Relaxed point defects in Ga7AlP8 (F-43m)

Each is one defect in a periodic cell, named by the atoms that it adds and removes. Nearby atoms may have rearranged, and its site needn't be the most stable one. Unless it was free, the lattice is the bulk crystal's, which may come from another functional.

W in place of one Ga atom (Al4Ga27P32W, charge +3), loosely relaxed in r2SCAN:
64
Lattice="0 10.912 0 -10.912 0 0 0 0 10.912" pbc="T T T"
Al -0.01 5.456 0.006
Ga -2.77 8.141 0.046
Al -5.457 10.902 0.006
W -0.039 10.875 0.032
Ga -8.131 2.782 0.066
P -1.35 1.374 1.344
P -9.539 9.564 1.343
P -6.804 1.362 1.364
P -9.55 4.108 1.365
P -4.091 4.093 1.367
P -6.819 6.821 1.367
P -1.371 6.806 1.369
P -4.106 9.541 1.369
Ga -5.454 2.746 2.728
Ga -8.165 5.458 2.728
Ga -2.743 5.461 2.738
Ga -5.451 8.17 2.738
Ga -8.141 0.059 2.772
Ga -10.854 2.771 2.773
Ga -0.048 8.142 2.768
Ga -2.77 10.864 2.768
P -9.555 1.357 4.11
P -4.095 1.381 4.091
P -6.818 4.094 4.086
P -1.372 4.094 4.086
P -9.531 6.817 4.09
P -4.105 6.807 4.099
P -6.819 9.54 4.087
P -1.373 9.54 4.103
Ga -8.173 2.74 5.441
Ga -2.732 2.747 5.449
Ga -0.003 5.46 5.449
Ga -8.166 8.179 5.449
Ga -2.744 8.168 5.446
Ga -5.452 10.909 5.449
Al -5.463 5.449 5.458
Al -0.01 10.902 5.452
P -6.827 1.38 6.823
P -1.369 1.362 6.8
P -9.533 4.085 6.824
P -4.091 4.094 6.812
P -6.818 6.821 6.813
P -1.373 6.821 6.815
P -9.55 9.543 6.799
P -4.09 9.54 6.815
Ga -2.775 0.058 8.137
Ga -0.069 2.781 8.127
Ga -10.854 8.137 8.137
Ga -8.13 10.842 8.125
Ga -5.444 2.74 8.169
Ga -8.172 5.468 8.169
Ga -2.734 5.458 8.161
Ga -5.454 8.178 8.161
P -6.827 4.085 9.529
P -1.368 4.109 9.543
P -4.094 6.818 9.528
P -6.803 9.544 9.544
P -1.351 9.561 9.535
P -9.63 1.281 9.627
P -4.113 1.357 9.551
P -9.556 6.799 9.551
Ga -2.775 2.773 10.847
Ga -8.14 8.137 10.847
Ga -5.451 5.46 10.91

W in place of one Ga atom (Al4Ga27P32W, charge +1, atomic moments summing to 1.7 μB), loosely relaxed in r2SCAN:
64
Lattice="0 10.912 0 -10.912 0 0 0 0 10.912" pbc="T T T"
Ga -8.162 2.75 0.022
Al -0.006 5.45 0.002
Ga -2.756 8.156 0.019
Al -5.462 10.906 0.002
W -0.02 10.892 0.014
P -6.811 1.369 1.364
P -1.373 1.382 1.37
P -9.544 4.101 1.364
P -4.097 4.098 1.366
P -6.814 6.815 1.366
P -1.367 6.812 1.364
P -9.531 9.54 1.37
P -4.1 9.545 1.364
Ga -5.455 2.736 2.727
Ga -8.177 5.458 2.727
Ga -2.736 5.463 2.731
Ga -5.45 8.177 2.731
Ga -8.157 0.032 2.753
Ga -10.88 2.755 2.753
Ga -0.023 8.156 2.753
Ga -2.756 10.89 2.753
P -9.553 1.359 4.105
P -4.098 1.371 4.094
P -6.82 4.092 4.088
P -1.371 4.098 4.091
P -9.541 6.814 4.094
P -4.103 6.81 4.098
P -6.814 9.541 4.092
P -1.368 9.544 4.097
Ga -8.18 2.732 5.449
Ga -2.736 8.176 5.445
Ga -5.46 0.004 5.456
Ga -2.732 2.736 5.451
Al -5.463 5.449 5.458
Ga -10.908 5.452 5.455
Ga -8.176 8.18 5.451
Al -0.007 10.906 5.459
P -6.822 1.373 6.818
P -1.369 1.368 6.807
P -9.539 4.09 6.818
P -4.093 4.092 6.816
P -6.82 6.82 6.816
P -1.371 6.816 6.81
P -9.544 9.543 6.807
P -4.096 9.542 6.81
Ga -2.758 0.032 8.154
Ga -5.453 2.732 8.175
Ga -0.027 2.75 8.158
Ga -8.18 5.459 8.175
Ga -2.732 5.457 8.172
Ga -10.88 8.154 8.154
Ga -5.455 8.181 8.172
Ga -8.162 10.885 8.158
P -4.109 1.36 9.549
P -6.823 4.089 9.535
P -1.369 4.101 9.54
P -9.552 6.803 9.549
P -4.098 6.814 9.537
P -6.811 9.544 9.54
P -1.374 9.538 9.525
P -9.562 1.351 9.557
Ga -2.757 2.755 10.877
Ga -5.46 5.452 10.903
Ga -8.157 8.155 10.878

W in place of one Ga atom (Al4Ga27P32W, charge -1), loosely relaxed in r2SCAN:
64
Lattice="0 10.912 0 -10.912 0 0 0 0 10.912" pbc="T T T"
Ga -2.736 2.717 0.008
Al -0.008 5.443 0.004
Ga -8.196 8.176 0.008
Al -5.469 10.903 0.003
P -1.348 1.337 1.342
P -9.575 9.564 1.344
P -6.824 1.364 1.366
P -9.549 4.088 1.366
P -4.098 4.1 1.358
P -6.812 6.814 1.358
P -1.368 6.815 1.363
P -4.097 9.545 1.363
Ga -2.732 0.005 2.727
Ga -5.459 2.729 2.717
Ga -0.012 2.716 2.73
Ga -8.184 5.454 2.717
Ga -2.73 5.459 2.725
Ga -10.907 8.18 2.727
Ga -5.453 8.182 2.726
Ga -8.195 10.901 2.731
P -9.558 1.354 4.101
P -4.092 1.376 4.089
P -6.823 4.089 4.087
P -1.362 4.099 4.093
P -9.536 6.82 4.089
P -4.1 6.812 4.096
P -1.368 9.544 4.093
P -6.813 9.55 4.093
Ga -5.451 0.004 5.446
Ga -8.19 2.722 5.445
Ga -10.908 5.462 5.446
Ga -2.73 8.182 5.449
Ga -2.72 2.729 5.455
Al -5.463 5.449 5.459
Ga -8.184 8.191 5.455
Al -0.009 10.904 5.466
P -6.812 1.369 6.807
P -1.371 1.364 6.822
P -9.543 4.1 6.807
P -4.09 4.089 6.819
P -6.823 6.821 6.819
P -1.361 6.815 6.808
P -9.549 9.541 6.822
P -4.097 9.551 6.808
Ga -8.176 0.002 8.172
Ga -10.91 2.737 8.172
Ga -5.45 2.722 8.185
Ga -8.19 5.462 8.185
Ga -2.721 5.454 8.179
Ga -5.458 8.191 8.179
Ga -0.012 8.176 8.193
Ga -2.736 10.9 8.193
P -9.549 1.363 9.545
P -6.811 4.1 9.538
P -1.371 4.088 9.544
P -4.093 6.819 9.532
P -6.825 9.541 9.544
P -4.106 1.355 9.554
P -9.557 6.806 9.553
P -1.348 9.565 9.571
W -10.91 0.001 10.906
Ga -8.175 2.737 10.905
Ga -5.451 5.461 10.904
Ga -2.732 8.18 10.902

W in place of one Ga atom (Al4Ga27P32W, charge -3), loosely relaxed in r2SCAN:
64
Lattice="0 10.912 0 -10.912 0 0 0 0 10.912" pbc="T T T"
Ga -2.704 2.658 0.05
Al -0.01 5.437 0.01
Al -5.46 10.891 0.008
Ga -8.164 2.736 0.053
Ga -8.234 8.195 0.052
P -1.258 1.227 1.259
P -9.668 9.641 1.258
P -6.818 1.341 1.387
P -9.558 4.079 1.389
P -4.094 4.089 1.351
P -6.807 6.803 1.354
P -1.362 6.821 1.362
P -4.082 9.538 1.365
Ga -2.688 0.032 2.688
Ga -5.459 2.718 2.725
Ga -0.05 2.659 2.704
Ga -8.18 5.439 2.726
Ga -2.717 5.444 2.717
Ga -10.872 8.218 2.686
Ga -5.45 8.175 2.721
Ga -8.232 10.844 2.704
P -9.553 1.341 4.1
P -4.077 1.378 4.077
P -6.83 4.068 4.102
P -1.352 4.089 4.094
P -9.522 6.825 4.072
P -4.096 6.795 4.095
P -6.806 9.541 4.094
P -1.365 9.538 4.082
Ga -10.896 5.473 5.426
Ga -2.721 8.175 5.449
Ga -5.427 10.911 5.428
Ga -8.205 2.698 5.472
Ga -2.727 2.719 5.459
Al -5.464 5.435 5.462
Ga -8.18 8.169 5.459
Al -0.007 10.892 5.459
P -6.801 1.336 6.8
P -1.388 1.341 6.817
P -9.567 4.098 6.803
P -4.104 4.069 6.83
P -6.832 6.792 6.832
P -1.355 6.803 6.807
P -9.557 9.51 6.816
P -4.094 9.541 6.806
Ga -5.472 2.698 8.205
Ga -0.056 2.737 8.163
Ga -8.208 5.429 8.207
Ga -2.727 5.438 8.179
Ga -5.461 8.17 8.179
Ga -0.052 8.193 8.234
Ga -8.161 10.843 8.16
Ga -2.705 10.844 8.233
P -9.36 1.537 9.358
P -4.071 6.826 9.52
P -4.101 1.341 9.553
P -6.803 4.099 9.568
P -1.39 4.08 9.559
P -9.56 6.799 9.561
P -6.817 9.511 9.556
P -1.258 9.639 9.666
W -10.716 0.181 10.712
Ga -5.425 5.473 10.896
Ga -2.686 8.218 10.871

W in place of one Ga atom (Al4Ga27P32W, charge -2, atomic moments summing to 0.6 μB), loosely relaxed in r2SCAN:
64
Lattice="0 10.912 0 -10.912 0 0 0 0 10.912" pbc="T T T"
Ga -8.16 2.741 0.001
Ga -2.714 2.692 0.026
Al -0.002 5.437 0.002
Ga -8.209 8.184 0.026
Al -5.46 10.894 0.003
P -1.318 1.285 1.317
P -9.615 9.583 1.317
P -6.819 1.354 1.365
P -9.545 4.08 1.368
P -4.093 4.092 1.353
P -6.807 6.807 1.352
P -1.36 6.81 1.36
P -4.083 9.536 1.36
Ga -2.71 0.011 2.709
Ga -5.454 2.718 2.718
Ga -0.027 2.693 2.713
Ga -8.178 5.444 2.719
Ga -2.721 5.448 2.721
Ga -10.888 8.187 2.707
Ga -5.448 8.177 2.72
Ga -8.208 10.877 2.713
P -9.554 1.348 4.096
P -4.085 1.371 4.084
P -6.82 4.076 4.087
P -1.353 4.091 4.092
P -9.527 6.813 4.083
P -4.094 6.802 4.094
P -6.808 9.546 4.089
P -1.361 9.536 4.083
Ga -8.19 2.708 5.447
Ga -10.899 5.463 5.435
Ga -2.721 8.176 5.447
Ga -5.435 10.909 5.435
Ga -2.719 2.718 5.454
Al -5.459 5.439 5.458
Ga -8.179 8.179 5.453
Al -0.003 10.894 5.459
P -6.796 1.357 6.795
P -1.366 1.354 6.819
P -9.542 4.101 6.796
P -4.088 4.077 6.819
P -6.82 6.809 6.82
P -1.353 6.807 6.806
P -9.544 9.53 6.82
P -4.089 9.545 6.807
Ga -5.448 2.708 8.189
Ga -0.002 2.741 8.16
Ga -8.189 5.448 8.189
Ga -2.719 5.444 8.177
Ga -5.453 8.179 8.178
Ga -0.026 8.184 8.209
Ga -8.159 10.899 8.158
Ga -2.714 10.877 8.209
P -9.474 1.426 9.473
P -6.796 4.101 9.542
P -1.369 4.08 9.545
P -4.083 6.814 9.527
P -6.82 9.53 9.544
P -4.097 1.348 9.554
P -9.551 6.801 9.551
P -1.317 9.584 9.614
W -10.839 0.062 10.838
Ga -5.435 5.463 10.899
Ga -2.707 8.188 10.887

W in place of one Ga atom (Al4Ga27P32W, atomic moments summing to 0.8 μB), loosely relaxed in r2SCAN:
64
Lattice="0 10.912 0 -10.912 0 0 0 0 10.912" pbc="T T T"
Ga -2.743 2.731 0.001
Al -0.007 5.446 0.002
Ga -8.183 8.169 0.001
Al -5.466 10.905 0.002
P -6.815 1.372 1.362
P -1.345 1.36 1.356
P -9.541 4.097 1.363
P -4.099 4.103 1.361
P -6.811 6.813 1.36
P -1.37 6.812 1.361
P -4.1 9.542 1.361
P -9.552 9.566 1.362
Ga -8.172 0.02 2.739
Ga -10.896 2.739 2.738
Ga -5.454 2.734 2.722
Ga -8.178 5.458 2.722
Ga -2.736 5.463 2.727
Ga -5.45 8.177 2.727
Ga -0.011 8.172 2.732
Ga -2.737 10.899 2.73
P -9.557 1.356 4.1
P -4.09 1.368 4.084
P -6.823 4.088 4.087
P -1.367 4.1 4.089
P -9.543 6.819 4.086
P -4.101 6.812 4.101
P -6.814 9.545 4.088
P -1.367 9.545 4.093
Ga -8.187 2.725 5.448
Ga -2.723 2.729 5.449
Ga -8.184 8.189 5.449
Ga -5.453 0.003 5.45
Al -5.465 5.447 5.46
Ga -10.909 5.459 5.451
Ga -2.731 8.181 5.451
Al -0.007 10.905 5.462
P -6.819 1.367 6.813
P -1.364 1.369 6.817
P -9.544 4.094 6.812
P -4.089 4.088 6.814
P -6.824 6.824 6.814
P -1.365 6.817 6.816
P -9.545 9.547 6.818
P -4.094 9.547 6.816
Ga -2.747 0.022 8.176
Ga -5.453 2.729 8.178
Ga -0.01 2.746 8.174
Ga -8.182 5.458 8.177
Ga -2.728 5.453 8.178
Ga -10.894 8.166 8.178
Ga -5.46 8.185 8.179
Ga -8.168 10.901 8.174
P -6.814 4.098 9.536
P -1.374 4.093 9.546
P -4.104 6.807 9.532
P -6.821 9.538 9.547
P -1.379 9.538 9.548
P -9.556 1.357 9.559
P -4.11 1.363 9.553
P -9.549 6.802 9.551
Ga -8.17 2.744 10.91
Ga -5.458 5.454 10.905
Ga -2.753 8.158 10.91
W -0.018 10.889 10.904

W in place of one Ga atom (Al4Ga27P32W, charge +2, atomic moments summing to 0.9 μB), loosely relaxed in r2SCAN:
64
Lattice="0 10.912 0 -10.912 0 0 0 0 10.912" pbc="T T T"
Ga -8.143 2.772 0.049
Ga -2.776 8.136 0.031
W -0.024 10.89 0.013
P -1.368 1.383 1.334
P -9.509 9.559 1.327
P -6.804 1.364 1.363
P -9.548 4.111 1.364
P -4.1 4.103 1.359
P -6.806 6.814 1.358
P -1.368 6.81 1.362
P -4.101 9.545 1.361
Ga -5.453 2.745 2.722
Ga -8.167 5.462 2.719
Ga -2.741 5.463 2.726
Ga -5.446 8.173 2.726
Ga -0.034 8.16 2.744
Ga -8.146 0.047 2.761
Ga -10.864 2.763 2.757
Ga -2.761 10.879 2.753
P -9.556 1.357 4.102
P -4.096 1.379 4.084
P -6.819 4.096 4.08
P -1.37 4.098 4.079
P -9.533 6.823 4.078
P -4.098 6.813 4.092
P -6.809 9.543 4.081
P -1.373 9.54 4.092
Ga -5.456 0.006 5.448
Ga -8.177 2.736 5.433
Ga -2.727 2.741 5.442
Ga -10.908 5.46 5.445
Al -5.46 5.452 5.449
Ga -8.171 8.187 5.44
Ga -2.74 8.174 5.446
Al -0.01 10.901 5.448
P -6.826 1.382 6.816
P -1.366 1.365 6.797
P -9.53 4.085 6.818
P -4.088 4.095 6.802
P -6.82 6.823 6.801
P -1.371 6.82 6.812
P -9.548 9.544 6.797
P -4.096 9.542 6.81
Ga -2.763 0.043 8.143
Ga -0.046 2.763 8.138
Ga -10.867 8.151 8.146
Ga -8.148 10.866 8.135
Ga -5.447 2.741 8.164
Ga -8.173 5.468 8.165
Ga -2.735 5.457 8.163
Ga -5.456 8.175 8.161
P -4.109 1.36 9.543
P -6.828 4.086 9.524
P -1.366 4.105 9.536
P -9.552 6.804 9.545
P -4.104 6.81 9.53
P -6.806 9.545 9.535
P -9.56 1.331 9.613
P -1.381 9.54 9.561
Ga -2.77 2.771 10.86
Ga -5.464 5.448 10.893
Al -0.007 5.455 10.91
Ga -8.139 8.142 10.859
Al -5.458 10.906 10.91

W in place of one Ga atom (Al4Ga27P32W, charge +3), relaxed in HSE06:
64
Lattice="0 10.912 0 -10.912 0 0 0 0 10.912" pbc="T T T"
Al -0.01 5.457 0.005
Al -5.456 10.903 0.005
W -0.043 10.869 0.038
Ga -8.125 2.788 0.074
Ga -2.768 8.144 0.052
P -1.338 1.372 1.333
P -9.54 9.575 1.333
P -6.802 1.361 1.362
P -9.552 4.111 1.362
P -4.091 4.091 1.369
P -6.82 6.821 1.369
P -1.369 6.806 1.365
P -4.107 9.544 1.364
Ga -5.453 2.742 2.732
Ga -8.17 5.459 2.732
Ga -2.741 5.46 2.737
Ga -5.453 8.171 2.737
Ga -8.136 0.066 2.777
Ga -10.846 2.776 2.776
Ga -0.055 8.143 2.764
Ga -2.769 10.857 2.764
P -9.557 1.355 4.111
P -4.09 1.374 4.086
P -6.818 4.094 4.089
P -1.374 4.092 4.087
P -9.538 6.822 4.086
P -4.103 6.809 4.098
P -6.82 9.538 4.087
P -1.369 9.544 4.102
Ga -8.176 2.736 5.445
Ga -2.735 2.742 5.45
Ga -8.17 8.177 5.45
Ga -2.741 8.171 5.448
Al -5.462 5.45 5.457
Ga -0.003 5.459 5.451
Ga -5.453 10.909 5.45
Al -0.01 10.902 5.452
P -6.827 1.379 6.822
P -1.365 1.36 6.798
P -9.534 4.085 6.823
P -4.094 4.094 6.813
P -6.818 6.818 6.813
P -1.374 6.822 6.816
P -9.552 9.547 6.798
P -4.091 9.538 6.816
Ga -2.78 0.066 8.132
Ga -0.077 2.786 8.121
Ga -10.846 8.132 8.132
Ga -8.125 10.835 8.121
Ga -5.449 2.737 8.172
Ga -8.175 5.463 8.172
Ga -2.736 5.459 8.165
Ga -5.454 8.176 8.165
P -6.826 4.086 9.53
P -1.365 4.111 9.547
P -4.09 6.822 9.533
P -6.801 9.547 9.547
P -1.339 9.574 9.536
P -9.644 1.268 9.642
P -4.115 1.355 9.552
P -9.557 6.797 9.552
Ga -2.78 2.777 10.84
Ga -8.136 8.132 10.841
Ga -5.453 5.459 10.911

W in place of one Ga atom (Al4Ga27P32W, charge +2, atomic moments summing to 0.9 μB), relaxed in HSE06:
64
Lattice="0 10.912 0 -10.912 0 0 0 0 10.912" pbc="T T T"
Ga -8.157 2.757 0.038
Ga -2.769 8.144 0.025
W -0.028 10.885 0.017
P -1.356 1.373 1.327
P -9.515 9.576 1.318
P -6.803 1.367 1.357
P -9.546 4.109 1.356
P -4.093 4.096 1.357
P -6.813 6.821 1.357
P -1.367 6.812 1.355
P -4.101 9.546 1.356
Ga -5.452 2.741 2.724
Ga -8.172 5.462 2.721
Ga -2.736 5.461 2.726
Ga -5.449 8.176 2.727
Ga -0.038 8.163 2.74
Ga -2.758 10.878 2.747
Ga -8.145 0.053 2.756
Ga -10.855 2.763 2.753
P -9.556 1.355 4.1
P -4.092 1.373 4.082
P -6.819 4.096 4.084
P -1.369 4.091 4.079
P -9.538 6.827 4.077
P -4.096 6.814 4.093
P -6.816 9.543 4.082
P -1.367 9.548 4.088
Ga -5.456 0.004 5.45
Ga -8.179 2.732 5.438
Ga -2.728 2.735 5.445
Ga 0.001 5.46 5.447
Ga -8.176 8.185 5.445
Ga -2.735 8.179 5.445
Al -0.008 10.904 5.447
Al -5.46 5.453 5.45
P -6.827 1.377 6.816
P -1.36 1.361 6.799
P -9.535 4.084 6.818
P -4.09 4.094 6.806
P -6.821 6.82 6.805
P -1.369 6.826 6.816
P -4.09 9.544 6.813
P -9.549 9.552 6.798
Ga -2.76 0.049 8.146
Ga -0.049 2.761 8.14
Ga -10.858 8.154 8.147
Ga -8.153 10.867 8.14
Ga -5.453 2.737 8.168
Ga -8.177 5.462 8.17
Ga -2.734 5.458 8.166
Ga -5.455 8.177 8.164
P -4.109 1.36 9.544
P -6.83 4.084 9.531
P -1.362 4.106 9.537
P -9.553 6.804 9.547
P -4.102 6.812 9.533
P -6.805 9.55 9.535
P -9.577 1.309 9.62
P -1.37 9.553 9.565
Ga -2.761 2.763 10.856
Ga -5.464 5.448 10.897
Al -0.006 5.455 10.91
Ga -8.145 8.151 10.855
Al -5.458 10.907 10.909

W in place of one Ga atom (Al4Ga27P32W, charge +1, atomic moments summing to 1.7 μB), loosely relaxed in HSE06:
64
Lattice="0 10.912 0 -10.912 0 0 0 0 10.912" pbc="T T T"
Ga -8.175 2.737 0.016
Al -0.007 5.451 0.002
Ga -2.747 8.165 0.015
Al -5.461 10.905 0.002
W -0.024 10.888 0.02
P -6.813 1.367 1.358
P -1.359 1.367 1.354
P -9.545 4.099 1.358
P -4.09 4.09 1.359
P -6.822 6.823 1.359
P -1.365 6.816 1.361
P -4.096 9.547 1.361
P -9.545 9.553 1.355
Ga -8.17 0.032 2.74
Ga -10.88 2.743 2.74
Ga -5.454 2.731 2.724
Ga -8.181 5.458 2.724
Ga -2.731 5.458 2.727
Ga -5.454 8.181 2.727
Ga -0.018 8.166 2.742
Ga -2.746 10.894 2.742
P -9.555 1.357 4.104
P -4.094 1.365 4.09
P -6.822 4.091 4.089
P -1.363 4.09 4.086
P -9.547 6.818 4.089
P -4.098 6.814 4.094
P -6.822 9.549 4.085
P -1.366 9.547 4.092
Ga -2.729 2.731 5.45
Ga -8.181 8.183 5.45
Ga -5.459 0.002 5.455
Ga -8.184 2.728 5.454
Ga -10.91 5.453 5.455
Al -5.461 5.451 5.457
Ga -2.731 8.181 5.451
Al -0.007 10.905 5.457
P -6.826 1.364 6.822
P -1.363 1.367 6.809
P -9.548 4.087 6.822
P -4.093 4.091 6.817
P -6.821 6.819 6.817
P -1.363 6.822 6.818
P -9.545 9.55 6.809
P -4.09 9.549 6.818
Ga -2.743 0.032 8.165
Ga -5.458 2.728 8.18
Ga -0.02 2.737 8.171
Ga -8.184 5.455 8.18
Ga -2.729 5.458 8.177
Ga -10.88 8.168 8.165
Ga -5.454 8.183 8.177
Ga -8.175 10.892 8.171
P -6.826 4.086 9.543
P -1.363 4.099 9.54
P -4.095 6.818 9.543
P -6.813 9.55 9.541
P -1.359 9.552 9.542
P -9.581 1.332 9.577
P -4.107 1.357 9.55
P -9.555 6.805 9.55
Ga -2.744 2.743 10.876
Ga -5.459 5.453 10.906
Ga -8.169 8.168 10.875

W in place of one Ga atom (Al4Ga27P32W, atomic moments summing to 0.9 μB), loosely relaxed in HSE06:
64
Lattice="0 10.912 0 -10.912 0 0 0 0 10.912" pbc="T T T"
Ga -8.182 2.732 0
Ga -2.733 2.73 0.002
Al -0.01 5.451 0.004
Ga -8.184 8.179 0.003
Al -5.462 10.902 0.003
P -1.344 1.345 1.343
P -9.57 9.567 1.348
P -6.815 1.366 1.36
P -9.547 4.097 1.361
P -4.096 4.1 1.359
P -6.813 6.814 1.359
P -1.368 6.822 1.36
P -4.091 9.542 1.359
Ga -8.187 0.016 2.725
Ga -10.901 2.726 2.725
Ga -5.455 2.732 2.721
Ga -8.179 5.454 2.723
Ga -2.729 5.462 2.725
Ga -5.453 8.183 2.725
Ga -0.003 8.174 2.734
Ga -2.734 10.904 2.731
P -9.559 1.354 4.098
P -4.093 1.367 4.087
P -6.821 4.089 4.094
P -1.36 4.092 4.083
P -9.543 6.814 4.09
P -4.095 6.818 4.095
P -1.367 9.543 4.091
P -6.823 9.553 4.083
Ga -2.721 2.727 5.448
Ga -8.186 8.19 5.449
Ga -5.458 0.002 5.452
Ga -8.19 2.723 5.452
Ga -10.909 5.452 5.453
Al -5.459 5.453 5.456
Ga -2.728 8.184 5.457
Al -0.009 10.903 5.458
P -6.82 1.367 6.82
P -1.363 1.363 6.815
P -9.543 4.093 6.82
P -4.092 4.087 6.812
P -6.823 6.821 6.812
P -1.36 6.817 6.818
P -9.551 9.547 6.817
P -4.092 9.553 6.82
Ga -2.733 0.014 8.185
Ga -5.449 2.724 8.186
Ga -0.011 2.74 8.175
Ga -8.187 5.465 8.185
Ga -2.729 5.453 8.177
Ga -10.904 8.178 8.185
Ga -5.459 8.185 8.179
Ga -8.173 10.899 8.175
P -9.557 1.356 9.549
P -6.826 4.087 9.537
P -1.37 4.096 9.545
P -4.107 6.804 9.536
P -6.817 9.543 9.546
P -4.1 1.356 9.558
P -9.557 6.813 9.558
P -1.361 9.554 9.572
W -10.909 0.001 10.9
Ga -5.465 5.447 10.903
Ga -2.749 8.163 10.9

W in place of one Ga atom (Al4Ga27P32W, charge -1), relaxed in HSE06:
64
Lattice="0 10.912 0 -10.912 0 0 0 0 10.912" pbc="T T T"
Ga -2.73 2.711 0.011
Al -0.008 5.445 0.003
Ga -8.201 8.183 0.011
Al -5.467 10.904 0.003
P -1.341 1.328 1.337
P -9.584 9.571 1.337
P -6.824 1.361 1.364
P -9.552 4.088 1.364
P -4.096 4.097 1.357
P -6.815 6.817 1.357
P -1.366 6.817 1.361
P -4.095 9.547 1.361
Ga -2.728 0.01 2.724
Ga -5.458 2.726 2.717
Ga -0.014 2.712 2.725
Ga -8.186 5.454 2.717
Ga -2.729 5.459 2.725
Ga -10.902 8.184 2.724
Ga -5.453 8.184 2.724
Ga -8.2 10.898 2.725
P -9.557 1.355 4.1
P -4.094 1.371 4.09
P -6.822 4.09 4.086
P -1.361 4.097 4.092
P -9.541 6.818 4.09
P -4.101 6.811 4.097
P -1.366 9.546 4.09
P -6.815 9.551 4.092
Ga -5.453 0.002 5.449
Ga -8.19 2.722 5.447
Ga -10.91 5.459 5.449
Ga -2.729 8.183 5.448
Ga -2.721 2.726 5.455
Al -5.464 5.448 5.459
Ga -8.186 8.191 5.455
Al -0.008 10.904 5.462
P -6.815 1.367 6.81
P -1.368 1.361 6.821
P -9.545 4.098 6.81
P -4.091 4.091 6.817
P -6.822 6.821 6.817
P -1.361 6.817 6.811
P -9.552 9.544 6.821
P -4.095 9.551 6.811
Ga -8.18 0.005 8.177
Ga -10.907 2.732 8.176
Ga -5.451 2.722 8.185
Ga -8.19 5.461 8.185
Ga -2.721 5.454 8.182
Ga -5.458 8.191 8.182
Ga -0.015 8.183 8.197
Ga -2.729 10.897 8.197
P -9.55 1.363 9.545
P -6.814 4.098 9.541
P -1.369 4.087 9.547
P -4.094 6.818 9.537
P -6.825 9.543 9.547
P -4.104 1.355 9.553
P -9.557 6.808 9.553
P -1.341 9.571 9.581
W -10.903 0.009 10.899
Ga -8.18 2.732 10.903
Ga -5.453 5.459 10.906
Ga -2.728 8.184 10.898

W in place of one Ga atom (Al4Ga27P32W, charge -2, atomic moments summing to 0.6 μB), relaxed in HSE06:
64
Lattice="0 10.912 0 -10.912 0 0 0 0 10.912" pbc="T T T"
Ga -8.163 2.735 0
Ga -2.707 2.682 0.032
Al -0.001 5.441 0
Ga -8.217 8.192 0.032
Al -5.455 10.896 0
P -1.311 1.267 1.311
P -9.632 9.589 1.31
P -6.82 1.347 1.365
P -9.55 4.077 1.366
P -4.089 4.09 1.351
P -6.809 6.81 1.352
P -1.357 6.816 1.356
P -4.081 9.54 1.357
Ga -2.709 0.015 2.708
Ga -5.454 2.716 2.716
Ga -0.032 2.682 2.707
Ga -8.182 5.446 2.717
Ga -2.718 5.451 2.717
Ga -10.883 8.19 2.707
Ga -5.447 8.18 2.718
Ga -8.215 10.867 2.706
P -9.549 1.348 4.093
P -4.089 1.369 4.089
P -6.817 4.081 4.085
P -1.352 4.089 4.088
P -9.53 6.81 4.089
P -4.093 6.804 4.092
P -6.809 9.546 4.088
P -1.358 9.54 4.081
Ga -8.187 2.712 5.447
Ga -10.901 5.458 5.441
Ga -2.719 8.18 5.446
Ga -5.442 10.91 5.441
Ga -2.717 2.716 5.454
Al -5.456 5.44 5.455
Ga -8.181 8.181 5.453
Al 0 10.896 5.455
P -1.366 1.347 6.819
P -6.802 1.357 6.801
P -9.541 4.098 6.801
P -4.086 4.081 6.816
P -6.816 6.811 6.816
P -1.353 6.81 6.809
P -9.55 9.531 6.82
P -4.089 9.546 6.808
Ga -5.447 2.712 8.187
Ga 0 2.735 8.163
Ga -2.718 5.445 8.182
Ga -8.187 5.452 8.187
Ga -5.454 8.181 8.181
Ga -0.033 8.192 8.217
Ga -8.164 10.898 8.163
Ga -2.707 10.866 8.215
P -4.093 1.348 9.549
P -9.472 1.427 9.471
P -6.801 4.098 9.541
P -1.367 4.077 9.55
P -9.55 6.806 9.55
P -4.089 6.81 9.53
P -6.82 9.531 9.55
P -1.311 9.589 9.631
W -10.826 0.074 10.825
Ga -5.442 5.458 10.901
Ga -2.707 8.191 10.883

W in place of one Ga atom (Al4Ga27P32W, charge -3), relaxed in HSE06:
64
Lattice="0 10.912 0 -10.912 0 0 0 0 10.912" pbc="T T T"
Al -0.007 5.441 0.006
Al -5.455 10.892 0.006
Ga -8.164 2.735 0.054
Ga -2.694 2.654 0.059
Ga -8.245 8.204 0.059
P -1.255 1.212 1.255
P -9.688 9.645 1.254
P -6.818 1.336 1.387
P -9.562 4.08 1.388
P -4.09 4.087 1.352
P -6.812 6.808 1.352
P -1.36 6.821 1.36
P -4.077 9.537 1.36
Ga -2.685 0.034 2.684
Ga -5.457 2.715 2.724
Ga -0.059 2.654 2.694
Ga -8.183 5.441 2.725
Ga -2.718 5.447 2.718
Ga -10.863 8.213 2.684
Ga -5.451 8.178 2.719
Ga -8.244 10.839 2.694
P -9.554 1.345 4.094
P -4.082 1.372 4.081
P -6.827 4.07 4.098
P -1.352 4.087 4.09
P -9.526 6.817 4.082
P -4.097 6.799 4.097
P -6.811 9.545 4.09
P -1.361 9.537 4.076
Ga -10.901 5.465 5.434
Ga -2.719 8.179 5.45
Ga -5.434 10.909 5.433
Ga -8.2 2.698 5.466
Ga -2.725 2.715 5.457
Al -5.463 5.435 5.461
Ga -8.183 8.173 5.458
Al -0.007 10.892 5.454
P -6.805 1.334 6.805
P -1.388 1.335 6.817
P -9.563 4.093 6.805
P -4.099 4.071 6.826
P -6.827 6.799 6.826
P -1.354 6.808 6.812
P -9.563 9.512 6.817
P -4.09 9.544 6.811
Ga -5.466 2.698 8.199
Ga -0.056 2.734 8.164
Ga -8.2 5.432 8.2
Ga -2.726 5.44 8.182
Ga -5.459 8.174 8.183
Ga -0.059 8.204 8.245
Ga -8.165 10.843 8.165
Ga -2.695 10.839 8.244
P -9.361 1.538 9.36
P -4.081 6.818 9.524
P -4.095 1.345 9.554
P -6.805 4.093 9.563
P -1.389 4.08 9.562
P -9.555 6.802 9.555
P -6.818 9.511 9.564
P -1.255 9.644 9.686
W -10.704 0.196 10.702
Ga -5.434 5.465 10.901
Ga -2.685 8.214 10.863
